Relaxed structures: Fm-3m PbTe(110) on Pm-3m CsPbCl3(110)

3 cells of PbTe(110) on 2 of CsPbCl3(110), with [1-1-2] along [1-10]; the film is strained by −0.2% and −0.2% in the plane and +0.2% along its normal. The learned potential PET-MAD placed the film on the substrate, for up to three pairs of terminations. DFT then relaxed up to 6 Å on each side of the interface, with the rest of the substrate held and the rest of the film rigid, and the same atoms of each slab alone.

The interface (30 Cl, 10 Cs, 40 Pb and 30 Te atoms), relaxed in r2SCAN+rVV10:
110
Lattice="0 7.9551 0 -11.2503 0 0 0 0 56" pbc="T T F"
Cl -8.445 6.743 7.411
Cl -2.82 6.743 7.411
Pb -8.446 4.307 8.504
Pb -2.821 4.307 8.504
Cl -5.628 4.157 8.937
Cl -0.002 4.157 8.937
Cs -5.63 0.031 9.011
Cs -0.005 0.031 9.011
Cl -8.446 1.853 10.423
Cl -2.82 1.853 10.423
Cl -8.435 5.548 10.888
Cl -2.81 5.548 10.888
Pb -8.438 0 12.566
Cl -5.625 0 12.566
Pb -2.813 0 12.566
Cl 0 0 12.566
Cs -5.625 3.978 12.566
Cs 0 3.978 12.566
Cl -8.438 1.989 14.555
Cl -2.813 1.989 14.555
Cl -8.438 5.966 14.555
Cl -2.813 5.966 14.555
Cs -5.625 0 16.543
Cs 0 0 16.543
Pb -8.438 3.978 16.543
Cl -5.625 3.978 16.543
Pb -2.813 3.978 16.543
Cl 0 3.978 16.543
Cl -8.438 1.989 18.532
Cl -2.813 1.989 18.532
Cl -8.438 5.966 18.532
Cl -2.813 5.966 18.532
Pb -8.438 0 20.521
Cl -5.625 0 20.521
Pb -2.813 0 20.521
Cl 0 0 20.521
Cs -5.625 3.978 20.521
Cs 0 3.978 20.521
Cl -8.788 5.761 22.316
Cl -2.631 2.018 22.504
Cl -2.527 5.746 22.458
Cl -8.476 1.99 22.628
Cs -5.416 0.405 23.95
Cl -5.67 4.166 23.97
Cs -11.215 0.085 24.082
Pb -2.945 3.968 24.633
Pb -8.351 4.519 24.842
Cl -0.01 3.669 25.312
Cl -8.042 7.218 25.59
Cl -3.216 6.356 25.95
Te -3.565 1.909 27.536
Pb -5.579 6.913 27.837
Pb -9.268 1.593 27.887
Te -7.32 4.334 27.852
Te -11.088 7.083 27.85
Pb -1.646 4.481 27.979
Pb -1.775 0.49 29.809
Pb -5.343 3.017 29.873
Te -7.343 0.458 29.984
Te -11.028 3.055 30.004
Pb -9.221 5.744 29.988
Te -3.64 5.792 30.012
Pb -9.217 1.768 32.364
Te -3.592 1.768 32.364
Te -7.342 4.42 32.364
Pb -1.717 4.42 32.364
Te -11.092 7.072 32.364
Pb -5.467 7.072 32.364
Te -7.342 0.442 34.669
Pb -1.717 0.442 34.669
Te -11.092 3.094 34.669
Pb -5.467 3.094 34.669
Pb -9.217 5.746 34.669
Te -3.592 5.746 34.669
Pb -9.217 1.768 36.974
Te -3.592 1.768 36.974
Te -7.342 4.42 36.974
Pb -1.717 4.42 36.974
Te -11.092 7.072 36.974
Pb -5.467 7.072 36.974
Te -7.342 0.442 39.279
Pb -1.717 0.442 39.279
Te -11.092 3.094 39.279
Pb -5.467 3.094 39.279
Pb -9.217 5.746 39.279
Te -3.592 5.746 39.279
Pb -9.217 1.768 41.585
Te -3.592 1.768 41.585
Te -7.342 4.42 41.585
Pb -1.717 4.42 41.585
Te -11.092 7.072 41.585
Pb -5.467 7.072 41.585
Te -7.342 0.442 43.89
Pb -1.717 0.442 43.89
Te -11.092 3.094 43.89
Pb -5.467 3.094 43.89
Pb -9.217 5.746 43.89
Te -3.592 5.746 43.89
Te -3.593 1.767 46.316
Te -7.343 4.419 46.316
Te -11.093 7.07 46.316
Pb -9.216 1.768 46.441
Pb -1.716 4.42 46.441
Pb -5.466 7.072 46.441
Pb -1.71 0.457 48.367
Pb -5.461 3.109 48.367
Pb -9.211 5.761 48.367
Te -7.345 0.44 48.539
Te -11.095 3.092 48.539
Te -3.595 5.743 48.539

The slab of Pm-3m CsPbCl3(110) alone (30 Cl, 10 Cs and 10 Pb atoms), relaxed in r2SCAN+rVV10:
50
Lattice="0 7.9551 0 -11.2503 0 0 0 0 32" pbc="T T F"
Cl -8.445 6.743 6.865
Cl -2.82 6.743 6.865
Pb -8.446 4.307 7.959
Pb -2.821 4.307 7.959
Cl -5.628 4.157 8.392
Cl -0.002 4.157 8.392
Cs -5.63 0.031 8.466
Cs -0.005 0.031 8.466
Cl -8.446 1.853 9.878
Cl -2.82 1.853 9.878
Cl -8.435 5.548 10.342
Cl -2.81 5.548 10.342
Pb -8.438 0 12.021
Cl -5.625 0 12.021
Pb -2.813 0 12.021
Cl 0 0 12.021
Cs -5.625 3.978 12.021
Cs 0 3.978 12.021
Cl -8.438 1.989 14.009
Cl -2.813 1.989 14.009
Cl -8.438 5.966 14.009
Cl -2.813 5.966 14.009
Cs -5.625 0 15.998
Cs 0 0 15.998
Pb -8.438 3.978 15.998
Cl -5.625 3.978 15.998
Pb -2.813 3.978 15.998
Cl 0 3.978 15.998
Cl -8.438 1.989 17.987
Cl -2.813 1.989 17.987
Cl -8.438 5.966 17.987
Cl -2.813 5.966 17.987
Pb -8.438 0 19.976
Cl -5.625 0 19.976
Pb -2.813 0 19.976
Cl 0 0 19.976
Cs -5.625 3.978 19.976
Cs 0 3.978 19.976
Cl -8.413 5.546 21.648
Cl -2.846 5.533 21.638
Cl -8.484 1.84 22.13
Cl -2.763 1.833 22.137
Cs -5.623 0.081 23.535
Cs -11.24 7.923 23.537
Cl -5.626 4.07 23.609
Cl -0.001 4.26 23.596
Pb -8.438 4.302 24.031
Pb -2.819 4.302 24.027
Cl -8.397 6.726 25.135
Cl -2.85 6.727 25.125

The strained slab of Fm-3m PbTe(110) alone (30 Pb and 30 Te atoms), relaxed in r2SCAN+rVV10:
60
Lattice="0 7.9551 0 -11.2503 0 0 0 0 34.56" pbc="T T F"
Te -3.568 1.798 6.872
Te -7.321 4.449 6.871
Te -11.07 7.097 6.872
Pb -9.328 1.624 7.037
Pb -1.83 4.275 7.036
Pb -5.577 6.931 7.037
Pb -1.722 0.429 8.982
Pb -5.477 3.081 8.98
Pb -9.223 5.731 8.98
Te -7.343 0.446 9.094
Te -11.094 3.097 9.091
Te -3.594 5.748 9.091
Pb -9.231 1.752 11.514
Te -3.606 1.752 11.514
Te -7.356 4.404 11.514
Pb -1.731 4.404 11.514
Te -11.106 7.056 11.514
Pb -5.481 7.056 11.514
Te -7.356 0.426 13.819
Pb -1.731 0.426 13.819
Te -11.106 3.078 13.819
Pb -5.481 3.078 13.819
Pb -9.231 5.73 13.819
Te -3.606 5.73 13.819
Pb -9.231 1.752 16.124
Te -3.606 1.752 16.124
Te -7.356 4.404 16.124
Pb -1.731 4.404 16.124
Te -11.106 7.056 16.124
Pb -5.481 7.056 16.124
Te -7.356 0.426 18.429
Pb -1.731 0.426 18.429
Te -11.106 3.078 18.429
Pb -5.481 3.078 18.429
Pb -9.231 5.73 18.429
Te -3.606 5.73 18.429
Pb -9.231 1.752 20.734
Te -3.606 1.752 20.734
Te -7.356 4.404 20.734
Pb -1.731 4.404 20.734
Te -11.106 7.056 20.734
Pb -5.481 7.056 20.734
Te -7.356 0.426 23.039
Pb -1.731 0.426 23.039
Te -11.106 3.078 23.039
Pb -5.481 3.078 23.039
Pb -9.231 5.73 23.039
Te -3.606 5.73 23.039
Te -3.607 1.751 25.465
Te -7.357 4.403 25.465
Te -11.107 7.055 25.465
Pb -9.23 1.752 25.59
Pb -1.73 4.404 25.59
Pb -5.48 7.056 25.59
Pb -1.724 0.441 27.517
Pb -5.474 3.093 27.517
Pb -9.224 5.745 27.517
Te -7.358 0.424 27.689
Te -11.108 3.076 27.689
Te -3.608 5.728 27.689
